Relaxed point defects in HgCd4Te5 (R3m)

Each is one defect in a periodic cell, named by the atoms that it adds and removes. Nearby atoms may have rearranged, and its site needn't be the most stable one. Unless it was free, the lattice is the bulk crystal's, which may come from another functional.

One interstitial S atom (Cd32Hg8STe40), relaxed in r2SCAN+rVV10 with the lattice free:
81
Lattice="4.6298 7.9796 0.068 4.6243 -7.9763 -0.0462 -0.0812 21.0057 -37.5571" pbc="T T T"
Hg 4.556 28.951 -37.479
Te 4.538 12.981 -34.771
Te 2.225 16.953 -34.778
Te 6.855 16.97 -34.747
Te 4.544 20.953 -34.724
Cd 4.537 15.645 -33.828
Cd 2.228 19.608 -33.838
Cd 6.854 19.625 -33.786
Cd 4.542 23.612 -33.775
Te 4.527 15.638 -31.006
Te 2.22 19.573 -31.018
Te 6.849 19.617 -30.96
Te 4.53 23.592 -30.952
Cd 4.529 10.295 -30.102
Cd 2.219 14.298 -30.072
Cd 6.83 14.255 -30.143
Cd 4.533 18.293 -30.018
Te 4.519 10.274 -27.284
Te 6.808 14.192 -27.328
Te 2.23 14.308 -27.248
Te 4.532 18.304 -27.197
Cd 6.83 16.848 -26.435
Cd 4.507 12.925 -26.276
Cd 2.218 16.96 -26.266
Cd 4.534 20.989 -26.256
Te 6.815 16.677 -23.625
Te 4.353 12.859 -23.469
Te 9.096 13.066 -23.475
Te 2.249 17.004 -23.434
Cd 1.956 11.352 -22.854
Cd 6.767 11.705 -22.571
Cd 4.572 7.739 -22.47
Cd 4.487 15.535 -22.478
S 1.823 10.63 -20.39
Te 7.17 12.172 -19.78
Te 2.907 12.739 -19.825
Te 4.499 8.461 -19.701
Te 4.363 15.669 -19.643
Hg 2.296 6.962 -18.944
Hg 9.034 10.37 -18.789
Hg 6.235 6.805 -18.411
Hg 4.888 11.341 -18.426
Te 4.71 2.726 -16.069
Te 2.323 6.64 -16.048
Te 4.686 10.622 -15.776
Te 6.953 6.702 -15.732
Cd 4.587 5.36 -14.972
Cd 2.293 9.251 -15.025
Cd 7.092 9.401 -14.919
Cd 4.696 13.308 -14.922
Te 4.617 5.313 -12.157
Te 2.344 9.328 -12.195
Te 6.984 9.35 -12.102
Te 4.65 13.344 -12.096
Cd 6.961 4.007 -11.263
Cd 4.653 7.99 -11.252
Cd 4.669 0.044 -11.244
Cd 2.301 4.016 -11.193
Te 4.65 0.007 -8.431
Te 2.324 3.993 -8.385
Te 6.956 3.989 -8.436
Te 4.647 7.982 -8.422
Cd 4.649 2.666 -7.482
Cd 6.952 6.648 -7.474
Cd 2.344 6.66 -7.461
Cd 4.631 10.629 -7.433
Te 2.323 -1.347 -4.719
Te 0.007 2.638 -4.682
Te 4.64 2.646 -4.662
Te 2.331 6.633 -4.643
Cd 4.635 -2.676 -3.784
Cd 2.323 1.309 -3.754
Cd 6.949 1.312 -3.734
Cd 4.642 5.306 -3.711
Te 4.632 -2.695 -0.964
Te 2.319 1.293 -0.934
Te 6.947 1.287 -0.921
Te 4.634 5.289 -0.895
Hg 4.629 -0.04 0.01
Hg 6.948 3.948 0.023
Hg 2.319 3.952 0.03
